Relaxed structures from a DFT study of interstitial H near the interface of amorphous HfO2 on amorphous InGa3Zn2O8

They can include metastable forms and reference structures, such as a clean host or a free molecule. Learned potentials proposed many of the starting structures, and made any amorphous part.

A periodic cell (Ga30HHf40In10O160Zn20, charge -1), relaxed in r2SCAN:
261
Lattice="11 0 0 0 11 0 0 0 25.96" pbc="T T T"
O 6.223 8.399 0.04
Ga 0.855 4.833 0.169
O 0.623 1.32 0.403
Ga 1.792 9.351 0.556
O 4.269 10.974 0.673
O 4.498 5.729 0.754
O 10.257 5.824 0.943
O 0.461 8.092 0.853
O 3.416 8.438 0.922
Zn 4.765 1.872 0.978
In 9.745 2.422 1.105
O 7.691 9.949 1.323
Zn 7.281 0.839 1.706
O 1.813 5.502 1.662
O 7.168 5.838 1.702
Zn 7.063 7.951 1.781
In 9.785 9.786 1.814
O 1.054 10.361 1.956
Ga 1.41 1.28 2.142
O 6.208 2.604 2.143
Zn 5.689 4.556 2.059
Ga 4.494 9.752 2.091
O 3.16 2.018 2.184
Ga 0.497 6.765 2.26
O 9.002 7.761 2.339
O 0.593 3.023 2.397
O 9.344 0.837 2.474
Ga 8.883 5.601 2.521
In 3.459 6.746 2.465
O 8.898 3.712 2.557
Zn 2.617 3.833 2.696
O 5.223 8.06 2.863
O 5.771 0.04 2.983
O 1.705 7.832 3.16
O 4.23 4.878 3.379
O 3.351 10.146 3.492
Zn 7.543 2.858 3.614
O 10.581 5.794 3.557
Zn 4.065 0.998 3.701
Ga 1.509 9.641 3.733
Ga 0.154 4.066 3.889
O 10.31 9.618 3.977
O 1.177 0.746 4.073
O 8.166 6.031 4.284
In 10.088 0.778 4.5
In 9.059 7.929 4.487
Ga 6.749 10.63 4.464
O 1.887 4.271 4.567
Ga 5.447 7.857 4.714
O 7.1 8.864 4.696
O 8.024 0.952 4.933
O 3.477 6.884 4.875
O 10.232 2.956 5.031
O 6.604 3.537 5.098
Ga 3.465 5.031 5.165
O 3.688 1.967 5.26
Ga 7.218 5.167 5.551
O 1.627 9.304 5.595
O 5.895 6.411 5.721
O 5.872 0.223 5.972
In 1.915 1.223 6.015
Ga 2.766 8.009 6.126
Zn 5.066 2.885 6.176
O 4.583 8.672 6.343
O 9.752 7.878 6.445
O 10.821 0.311 6.548
Zn 0.019 9.302 6.681
Ga 7.46 1.089 6.761
Ga 10.451 3.386 6.799
O 4.077 4.513 6.839
Ga 4.755 10.358 7.116
O 1.065 2.637 7.3
O 10.553 5.132 7.292
O 7.959 5.167 7.263
Zn 5.678 7.218 7.416
O 3.046 10.998 7.383
O 6.324 2.307 7.566
O 9.098 2.298 7.562
Ga 9.135 6.599 7.617
O 2.05 7.413 7.707
O 8.327 10.735 7.768
Ga 9.938 0.616 8.201
O 7.432 7.63 8.21
Zn 0.942 5.866 8.29
O 0.407 9.806 8.647
O 5.8 10.385 8.611
In 7.705 3.59 8.674
Ga 4.212 4.654 8.778
Ga 7.472 9.398 8.849
O 4.566 6.646 8.88
Ga 2.212 10.316 8.889
Zn 1.794 2.644 9.001
O 3.787 2.85 9.126
Zn 5.469 1.54 9.174
O 10.225 6.892 9.201
Ga 2.875 7.376 9.442
O 6.022 4.61 9.563
O 2.396 5.445 9.586
O 3.49 9.165 9.551
O 1.965 0.763 9.944
O 9.919 1 10.027
Ga 10.745 8.687 10.017
O 7.187 2.035 10.079
O 8.97 9.316 10.118
In 6.341 6.619 10.193
O 8.879 4.151 10.43
O 6.455 8.811 10.465
O 1.37 7.83 10.579
Ga 4.901 9.883 10.646
O 1.183 3.117 10.749
Ga 9.582 5.861 10.672
O 4.841 0.704 10.765
Ga 8.316 0.915 11.009
Zn 0.513 0.451 11.125
In 3.314 1.995 11.205
O 8.169 6.842 11.169
Ga 1.881 4.784 11.422
Zn 7.23 3.458 11.555
O 0.01 5.291 11.647
O 3.594 4.027 11.653
Ga 7.981 8.788 11.682
O 0.127 9.616 11.829
O 5.087 6.693 11.855
In 10.286 3.13 11.994
O 7.707 10.657 12.197
O 4.571 9.384 12.365
O 8.347 2.086 12.489
Ga 4.74 5.08 12.539
Ga 1.176 8.037 12.474
O 10.989 1.292 12.789
O 2.15 6.317 12.802
O 2.813 0.942 12.918
O 6.265 4.164 12.968
Zn 5.713 8.056 13.19
O 1.335 3.721 13.311
O 10.608 7.4 13.3
O 7.622 8.224 13.37
Zn 10.418 10.404 13.457
Zn 3.507 10.236 13.601
O 9.749 4.139 13.779
Hf 0.274 5.518 13.835
O 2.151 8.641 14.018
Hf 7.43 0.79 14.086
Hf 1.554 1.931 14.107
O 4.296 5.241 14.38
Zn 8.914 7.399 14.522
O 5.74 2.037 14.664
Hf 3.178 6.93 14.723
O 8.97 10.683 14.709
O 4.938 7.941 14.948
Hf 5.759 4.029 15.045
O 0.601 10.893 15.02
O 8.46 2.132 15.335
O 6.163 10.623 15.275
O 1.61 5.764 15.394
O 10.034 5.953 15.429
O 3.015 2.454 15.485
O 3.378 10.608 15.491
O 7.34 5.061 15.601
O 0.355 2.278 15.74
Hf 9.155 4.096 15.792
Hf 9.952 0.868 16.098
Hf 4.617 1.044 16.089
Hf 1.637 9.511 16.101
O 7.921 7.858 16.155
Hf 6.165 8.852 16.438
O 0.063 8.244 16.535
O 2.778 7.764 16.581
O 5.386 3.874 17.004
Hf 1.815 3.043 17.137
O 10.915 4.193 17.058
Hf 0.522 6.31 17.12
H 9.744 6.667 17.456
O 5.454 7.159 17.535
O 10.081 10.387 17.479
O 5.936 1.181 17.613
O 8.45 4.287 17.731
Hf 9.194 8.442 17.692
Hf 6.873 5.649 17.844
O 9.509 1.834 17.878
O 3.481 1.891 17.874
O 7.469 9.66 17.906
O 2.13 10.164 17.861
O 2.172 4.816 18.038
O 4.93 9.68 17.966
Hf 3.683 8.054 18.426
O 1.031 1.849 18.555
Hf 5.259 2.822 18.798
Hf 10.064 3.638 18.917
O 8.092 6.87 18.853
O 1.624 7.501 18.949
O 10.804 5.682 19.056
Hf 10.01 0.392 19.24
Hf 6.377 10.879 19.186
Hf 2.646 0.521 19.291
O 6.043 4.745 19.416
O 10.141 8.407 19.52
O 3.824 6.455 19.691
O 6.896 2.086 19.8
Hf 1.764 5.584 19.921
O 4.6 0.92 19.982
O 3.204 9.407 20.088
O 8.319 10.786 20.126
O 0.734 10.791 20.151
O 8.855 4.498 20.299
O 4.159 3.427 20.434
O 0.76 3.849 20.395
O 9.837 2.056 20.454
Hf 9.434 6.489 20.462
Hf 0.964 8.765 20.497
O 6.103 9.715 20.921
O 2.35 1.55 21.152
Hf 4.726 5.311 21.173
Hf 7.588 3.237 21.277
O 0.394 6.819 21.303
O 8.075 7.699 21.4
Hf 0.539 2.225 21.525
O 2.651 5.591 21.762
Hf 8.05 9.637 21.821
Hf 4.34 9.03 21.858
O 10.233 9.487 21.924
Hf 4.197 1.986 21.983
O 6.625 4.897 21.982
O 5.271 7.166 22.028
O 2.263 8.448 22.163
O 6.209 2.122 22.516
O 9.113 5.703 22.527
O 4.234 10.943 22.53
O 8.694 2.757 22.922
O 4.227 3.948 22.901
Hf 7.205 6.677 22.967
O 0.478 3.417 23.136
Hf 1.613 6.765 23.067
O 0.415 0.899 23.252
O 7.091 8.73 23.49
O 8.628 10.752 23.506
Hf 10.623 10.132 23.734
Hf 9.678 4.307 23.828
O 3.167 1.695 24.027
O 0.311 8.2 23.981
O 4.233 8.901 24.023
Hf 7.097 2.196 24.405
O 3.07 6.333 24.428
O 0.283 5.773 24.503
O 5.761 5.947 24.48
Hf 3.921 10.843 24.561
O 6.062 0.311 24.721
Hf 1.27 2.138 24.674
Hf 4.122 4.463 24.774
O 8.389 6.718 24.779
O 8.018 3.961 24.998
O 1.917 10.3 24.97
Hf 7.465 9.922 25.15
O 5.419 3.003 25.412
Hf 10.163 7.341 25.392
Hf 4.595 7.437 25.361
O 10.662 3.476 25.528
O 2.317 3.796 25.479
O 9.575 9.413 25.507
Zn 7.203 5.489 25.799
O 8.204 1.319 25.906

A periodic cell (Ga30HHf40In10O160Zn20, charge -1), relaxed in r2SCAN:
261
Lattice="11 0 0 0 11 0 0 0 25.96" pbc="T T T"
O 6.231 8.419 0.024
Ga 0.848 4.862 0.163
O 0.621 1.346 0.397
Ga 1.787 9.378 0.554
O 4.495 5.754 0.744
O 4.268 10.994 0.668
O 10.253 5.854 0.941
O 0.452 8.121 0.852
O 3.413 8.462 0.915
Zn 4.76 1.894 0.974
In 9.743 2.438 1.101
O 7.686 9.972 1.316
Zn 7.277 0.859 1.705
O 1.807 5.52 1.658
O 7.161 5.859 1.698
Zn 7.054 7.973 1.779
In 9.777 9.803 1.823
O 1.048 10.382 1.958
Ga 1.403 1.295 2.145
O 6.203 2.623 2.137
Zn 5.685 4.578 2.056
Ga 4.486 9.772 2.092
O 3.154 2.034 2.185
Ga 0.491 6.783 2.259
O 8.99 7.78 2.348
O 0.586 3.032 2.403
O 9.338 0.855 2.478
O 8.891 3.731 2.548
Ga 8.877 5.621 2.52
In 3.455 6.764 2.46
Zn 2.608 3.85 2.692
O 5.214 8.076 2.867
O 5.766 0.055 2.986
O 1.703 7.848 3.154
O 4.226 4.896 3.374
O 3.342 10.163 3.493
Zn 7.538 2.882 3.607
O 10.576 5.806 3.554
Zn 4.058 1.014 3.703
Ga 1.502 9.651 3.743
Ga 0.148 4.078 3.896
O 10.305 9.626 3.982
O 1.17 0.75 4.086
O 8.162 6.037 4.288
In 10.084 0.785 4.514
In 9.054 7.937 4.502
Ga 6.741 10.634 4.468
O 1.885 4.286 4.562
Ga 5.436 7.859 4.722
O 7.091 8.868 4.698
O 8.022 0.944 4.948
O 3.467 6.892 4.887
O 10.22 2.968 5.035
O 6.599 3.542 5.097
Ga 3.463 5.039 5.167
O 3.684 1.961 5.275
Ga 7.217 5.17 5.557
O 1.619 9.294 5.606
O 5.89 6.411 5.726
O 5.865 0.22 5.981
In 1.917 1.201 6.031
Zn 5.066 2.885 6.182
Ga 2.76 8.005 6.156
O 4.58 8.665 6.359
O 9.744 7.873 6.463
O 10.823 0.3 6.572
Zn 0.019 9.289 6.712
Ga 7.453 1.077 6.773
Ga 10.454 3.389 6.806
O 4.075 4.512 6.841
Ga 4.757 10.35 7.13
O 1.075 2.645 7.286
O 10.551 5.133 7.309
O 7.954 5.163 7.271
Zn 5.673 7.205 7.43
O 3.042 10.971 7.401
O 6.326 2.308 7.571
O 9.104 2.297 7.573
Ga 9.13 6.595 7.645
O 2.051 7.412 7.745
O 8.32 10.726 7.782
Ga 9.925 0.614 8.213
O 7.426 7.618 8.227
Zn 0.931 5.864 8.323
O 5.797 10.377 8.626
In 7.714 3.587 8.683
O 0.411 9.759 8.676
Ga 4.204 4.643 8.784
O 4.556 6.627 8.891
Ga 7.471 9.384 8.872
Ga 2.209 10.285 8.909
Zn 1.777 2.622 8.997
O 3.776 2.842 9.133
Zn 5.473 1.535 9.178
O 10.216 6.873 9.241
Ga 2.867 7.357 9.495
O 6.017 4.591 9.582
O 2.382 5.431 9.619
O 3.48 9.146 9.608
O 1.951 0.745 9.94
O 9.921 0.966 10.037
O 7.201 2.014 10.075
Ga 10.736 8.666 10.061
O 8.954 9.288 10.149
In 6.319 6.605 10.216
O 8.873 4.15 10.454
O 6.442 8.795 10.477
O 1.131 3.086 10.729
Ga 9.577 5.859 10.734
O 1.361 7.794 10.655
Ga 4.902 9.881 10.677
O 4.845 0.707 10.77
Ga 8.329 0.907 11.028
Zn 0.515 0.437 11.148
In 3.297 1.966 11.203
O 8.14 6.825 11.201
Ga 1.831 4.721 11.43
Zn 7.21 3.449 11.53
O 3.549 3.992 11.69
O 0.004 5.279 11.71
Ga 7.942 8.762 11.716
O 5.019 6.684 11.851
O 0.095 9.592 11.864
In 10.256 3.146 12.063
O 7.732 10.645 12.221
O 4.651 9.444 12.418
O 8.32 2.091 12.508
Ga 4.707 5.064 12.544
Ga 1.123 8.017 12.549
O 10.915 1.254 12.8
O 2.722 0.857 12.862
O 6.248 4.157 12.941
O 2.116 6.254 12.914
Zn 5.635 8.011 13.24
O 1.267 3.65 13.265
O 10.517 7.338 13.305
O 7.553 8.195 13.405
Zn 10.343 10.395 13.459
Zn 3.456 10.184 13.614
O 9.723 4.217 13.839
Hf 0.34 5.494 13.95
O 2.17 8.66 14.005
Hf 7.397 0.771 14.091
Hf 1.515 1.871 14.086
O 4.335 5.213 14.394
Zn 8.909 7.379 14.525
O 5.716 2.01 14.673
O 8.928 10.663 14.745
Hf 3.071 6.791 14.798
Hf 5.816 4.008 15.016
H 1.095 7.01 15.04
O 4.82 7.895 14.995
O 0.554 10.84 15.061
O 8.42 2.117 15.341
O 6.119 10.591 15.259
O 2.999 2.336 15.424
O 3.323 10.527 15.527
O 7.396 5.048 15.576
O 1.811 5.057 15.568
O 10.113 5.929 15.641
O 0.279 2.305 15.672
Hf 9.2 4.031 15.838
Hf 9.929 0.866 16.104
Hf 4.581 0.975 16.083
Hf 1.567 9.436 16.116
O 7.931 7.835 16.163
Hf 6.139 8.822 16.405
O 2.643 7.582 16.67
O 10.967 8.158 16.761
Hf 1.852 3.151 17.018
O 5.426 3.969 16.995
Hf 0.741 6.212 16.989
O 10.952 4.134 17.123
O 10.071 10.41 17.499
O 5.934 1.218 17.584
O 5.469 7.185 17.566
O 8.452 4.287 17.733
Hf 9.132 8.493 17.736
O 3.495 1.957 17.827
Hf 6.869 5.636 17.778
O 2.137 10.127 17.85
O 9.502 1.862 17.876
O 4.926 9.715 17.909
O 7.464 9.693 17.874
O 2.205 4.853 18.111
O 1.06 1.893 18.492
Hf 3.672 8.101 18.462
O 8.23 6.86 18.701
Hf 5.263 2.864 18.765
Hf 10.082 3.667 18.918
O 10.769 5.824 18.896
O 1.659 7.581 19.049
Hf 10.011 0.431 19.244
Hf 2.615 0.595 19.233
Hf 6.363 10.933 19.169
O 6.077 4.784 19.402
O 10.107 8.485 19.559
O 3.843 6.502 19.697
O 6.892 2.114 19.778
O 4.586 0.96 19.94
Hf 1.744 5.667 19.926
O 3.238 9.459 20.093
O 0.745 10.845 20.136
O 8.308 10.822 20.105
O 8.862 4.554 20.288
O 4.193 3.462 20.422
O 0.689 3.947 20.383
Hf 9.455 6.533 20.435
O 9.844 2.091 20.456
Hf 0.951 8.827 20.517
O 6.103 9.757 20.908
O 2.345 1.629 21.113
Hf 4.726 5.345 21.165
Hf 7.584 3.284 21.25
O 0.373 6.843 21.298
O 8.044 7.713 21.332
Hf 0.542 2.294 21.522
O 2.643 5.628 21.754
Hf 4.343 9.069 21.848
Hf 8.055 9.658 21.797
O 10.231 9.527 21.929
Hf 4.197 2.02 21.964
O 6.62 4.928 21.975
O 5.272 7.201 22.025
O 2.257 8.483 22.162
O 6.209 2.156 22.496
O 9.111 5.751 22.52
O 4.225 10.982 22.518
O 8.689 2.808 22.902
O 4.216 3.978 22.891
Hf 7.208 6.704 22.949
O 0.479 3.469 23.136
Hf 1.609 6.798 23.068
O 0.409 0.944 23.235
O 7.122 8.751 23.472
O 8.621 10.788 23.492
Hf 10.617 10.176 23.738
Hf 9.664 4.352 23.825
O 3.156 1.726 24.017
O 0.301 8.236 23.973
O 4.239 8.938 24.018
Hf 7.096 2.221 24.387
O 3.066 6.366 24.419
O 0.281 5.809 24.502
O 5.759 5.975 24.468
Hf 3.915 10.877 24.553
O 6.056 0.337 24.705
Hf 1.264 2.173 24.67
Hf 4.121 4.489 24.767
O 8.392 6.726 24.773
O 8.007 3.983 24.992
O 1.91 10.328 24.966
Hf 7.464 9.954 25.141
O 5.413 3.023 25.399
Hf 10.158 7.373 25.387
Hf 4.595 7.467 25.352
O 10.653 3.506 25.524
O 2.313 3.827 25.472
O 9.569 9.445 25.501
Zn 7.193 5.514 25.793
O 8.198 1.338 25.895

A periodic cell (Ga30HHf40In10O160Zn20, charge -1), relaxed in r2SCAN:
261
Lattice="11 0 0 0 11 0 0 0 25.96" pbc="T T T"
Ga 0.865 4.84 0.222
O 0.635 1.326 0.35
Ga 1.824 9.344 0.55
O 4.272 10.996 0.636
O 4.511 5.737 0.695
O 0.633 7.962 0.744
O 10.271 5.818 0.941
O 3.474 8.467 0.893
Zn 4.767 1.892 1.011
In 9.712 2.458 1.096
O 7.681 9.967 1.325
Zn 7.281 0.866 1.746
O 1.84 5.503 1.692
O 7.172 5.888 1.713
Zn 7.083 7.986 1.81
In 9.771 9.843 1.849
O 1.011 10.35 1.901
Ga 1.386 1.301 2.119
O 6.229 2.623 2.127
Ga 4.501 9.788 2.092
O 3.142 2.034 2.16
Zn 5.747 4.571 2.151
Ga 0.505 6.778 2.271
O 9.071 7.792 2.302
O 0.565 3.049 2.351
O 9.318 0.883 2.463
O 8.86 3.735 2.542
Ga 8.886 5.613 2.548
In 3.461 6.781 2.48
Zn 2.649 3.841 2.708
O 5.229 8.09 2.844
O 5.748 0.069 2.979
O 1.692 7.88 3.14
O 4.245 4.922 3.368
O 3.316 10.179 3.447
O 10.584 5.8 3.555
Zn 4.028 1.014 3.713
Zn 7.569 2.833 3.663
Ga 1.476 9.686 3.729
Ga 0.169 4.073 3.884
O 1.165 0.779 4.028
O 10.309 9.666 3.979
O 8.158 6.079 4.283
In 10.078 0.821 4.518
O 1.904 4.269 4.548
In 9.064 7.973 4.494
Ga 6.736 10.684 4.475
Ga 5.453 7.916 4.708
O 7.106 8.914 4.656
O 8 1.034 4.921
O 3.441 6.91 4.863
O 10.208 2.996 5.022
O 6.564 3.6 5.068
Ga 3.465 5.063 5.17
O 3.682 2.004 5.255
Ga 7.196 5.214 5.555
O 1.607 9.355 5.587
O 5.876 6.467 5.716
O 5.877 0.261 5.996
In 1.892 1.295 6.016
Ga 2.74 8.05 6.111
Zn 5.061 2.921 6.176
O 4.556 8.721 6.326
O 9.711 7.953 6.467
O 10.812 0.38 6.553
Zn -0.001 9.368 6.681
Ga 7.469 1.149 6.778
Ga 10.411 3.437 6.8
O 4.073 4.553 6.849
Ga 4.719 10.407 7.112
O 1.054 2.745 7.291
O 7.883 5.222 7.295
O 10.489 5.203 7.251
O 3.019 0.067 7.405
Zn 5.629 7.267 7.414
O 9.081 2.349 7.602
O 6.305 2.354 7.587
Ga 9.088 6.646 7.61
O 2.003 7.48 7.7
O 8.312 10.798 7.82
Ga 9.944 0.658 8.245
Zn 0.902 5.917 8.222
O 7.374 7.68 8.256
O 5.75 10.413 8.631
In 7.668 3.637 8.714
O 0.345 9.905 8.674
Ga 4.189 4.693 8.775
O 4.523 6.682 8.897
Ga 7.428 9.456 8.87
Ga 2.168 10.399 8.903
Zn 1.709 2.702 9.021
O 3.733 2.896 9.135
Zn 5.478 1.507 9.16
O 10.166 6.943 9.207
Ga 2.816 7.434 9.429
O 2.32 5.514 9.577
O 3.426 9.219 9.578
O 5.971 4.624 9.663
O 1.943 0.834 10.002
Ga 10.682 8.734 10
O 9.903 1.074 10.108
O 7.155 2.058 10.12
In 6.326 6.665 10.168
O 8.913 9.389 10.176
O 8.8 4.186 10.536
O 6.393 8.851 10.522
O 1.306 7.906 10.595
Ga 9.517 5.906 10.658
Ga 4.836 9.91 10.664
O 4.856 0.729 10.802
O 1.054 3.212 10.759
Ga 8.272 0.906 11.011
In 3.36 2.08 11.136
Zn 0.494 0.537 11.194
O 8.133 6.898 11.225
Ga 1.789 4.889 11.357
Zn 7.123 3.44 11.618
O 3.466 4.106 11.685
O 10.949 5.427 11.686
Ga 7.916 8.807 11.719
O 5.168 6.667 11.916
O 0.09 9.7 11.871
In 10.229 3.157 11.991
O 7.643 10.686 12.249
O 4.429 9.393 12.388
O 8.331 2.08 12.536
Ga 4.744 5.051 12.517
Ga 1.134 8.148 12.477
O 2.064 6.431 12.81
O 2.902 1.129 12.926
O 0.057 1.367 12.95
O 5.996 3.844 13.096
Zn 5.638 8.116 13.178
O 1.238 3.853 13.342
O 10.592 7.54 13.443
O 7.548 8.25 13.433
Zn 10.321 10.47 13.452
Zn 3.387 10.346 13.572
O 9.625 4.266 13.759
Hf 0.174 5.608 13.822
Hf 7.414 0.852 14.061
Hf 1.684 2.132 14.084
O 2.112 8.71 14.068
O 4.226 5.313 14.324
Zn 9.018 7.724 14.56
H 7.076 5.629 14.72
Hf 3.11 6.954 14.655
O 8.842 10.687 14.746
O 5.692 1.817 14.879
O 4.895 7.901 14.972
Hf 5.136 3.719 15.143
O 0.288 10.551 15.14
O 8.553 2.151 15.316
O 1.587 5.737 15.314
O 6.16 10.445 15.254
O 3.057 10.85 15.431
O 3.169 2.93 15.455
O 7.073 5.005 15.461
O 10.007 5.976 15.594
Hf 9.075 4.112 15.743
O 0.66 1.96 15.824
Hf 9.953 0.822 16.1
Hf 1.559 9.457 16.133
O 7.994 7.831 16.194
Hf 4.753 0.537 16.288
Hf 6.173 8.72 16.374
O 2.642 7.659 16.594
O 10.937 8.125 16.773
O 10.909 4.049 16.937
Hf 0.614 6.216 17.024
O 5.407 3.957 17.106
Hf 1.873 2.983 17.179
O 4.741 9.764 17.495
O 8.357 4.315 17.611
O 5.435 7.19 17.611
O 9.926 10.408 17.568
O 6.051 1.167 17.715
O 3.516 1.811 17.848
Hf 9.075 8.498 17.829
O 9.557 1.873 17.876
Hf 6.767 5.615 17.886
O 2.113 10.107 17.898
O 2.117 4.838 17.983
O 7.336 9.59 18.032
Hf 3.618 8.094 18.415
O 1.059 1.784 18.625
O 8.166 6.833 18.736
Hf 5.283 2.795 18.84
O 10.704 5.764 18.844
Hf 10.036 3.671 18.853
O 1.636 7.554 19.02
Hf 2.691 0.489 19.335
Hf 10.149 0.489 19.262
Hf 6.55 0.011 19.363
O 6.042 4.758 19.475
O 3.793 6.428 19.65
O 10.093 8.4 19.595
O 6.963 2.114 19.852
Hf 1.762 5.652 19.904
O 4.668 0.93 19.991
O 3.417 9.436 20.027
O 8.788 4.514 20.167
O 0.81 10.756 20.183
O 8.456 10.833 20.175
O 0.693 3.935 20.28
O 4.173 3.421 20.437
Hf 9.434 6.46 20.445
O 9.857 2.127 20.48
Hf 0.895 8.756 20.562
O 6.212 9.786 21.009
O 2.364 1.619 21.13
Hf 4.707 5.314 21.198
Hf 7.648 3.278 21.348
O 0.382 6.756 21.27
O 8.085 7.675 21.347
Hf 0.568 2.35 21.537
O 2.631 5.564 21.731
Hf 4.396 9.046 21.863
Hf 8.174 9.613 21.867
Hf 4.203 2.019 22.037
O 6.613 4.891 21.997
O 5.308 7.179 21.988
O 10.322 9.468 21.964
O 2.302 8.413 22.094
O 9.104 5.615 22.403
O 6.224 2.141 22.505
O 4.205 10.962 22.505
O 4.231 3.984 22.911
Hf 7.245 6.652 22.95
O 8.694 2.814 23.001
O 0.467 3.514 23.123
Hf 1.635 6.74 23.087
O 0.437 0.953 23.213
O 7.276 8.678 23.523
O 8.725 10.751 23.517
Hf 10.727 10.157 23.792
Hf 9.622 4.417 23.94
O 0.328 8.182 23.949
O 3.163 1.71 24.011
O 4.293 8.918 23.999
Hf 7.089 2.184 24.428
O 3.128 6.372 24.371
O 0.32 5.781 24.511
O 5.821 5.966 24.455
O 6.063 0.283 24.648
Hf 3.915 10.852 24.553
Hf 1.262 2.2 24.659
O 8.542 6.439 24.681
Hf 4.146 4.49 24.82
O 1.896 10.26 24.917
O 8.024 3.887 25.14
Hf 7.516 9.979 25.176
O 5.407 2.983 25.384
Hf 10.204 7.354 25.412
Hf 4.656 7.46 25.372
O 10.676 3.489 25.524
O 2.329 3.834 25.466
O 9.634 9.398 25.528
Zn 7.192 5.471 25.831
O 8.194 1.222 25.863
O 6.322 8.376 25.948
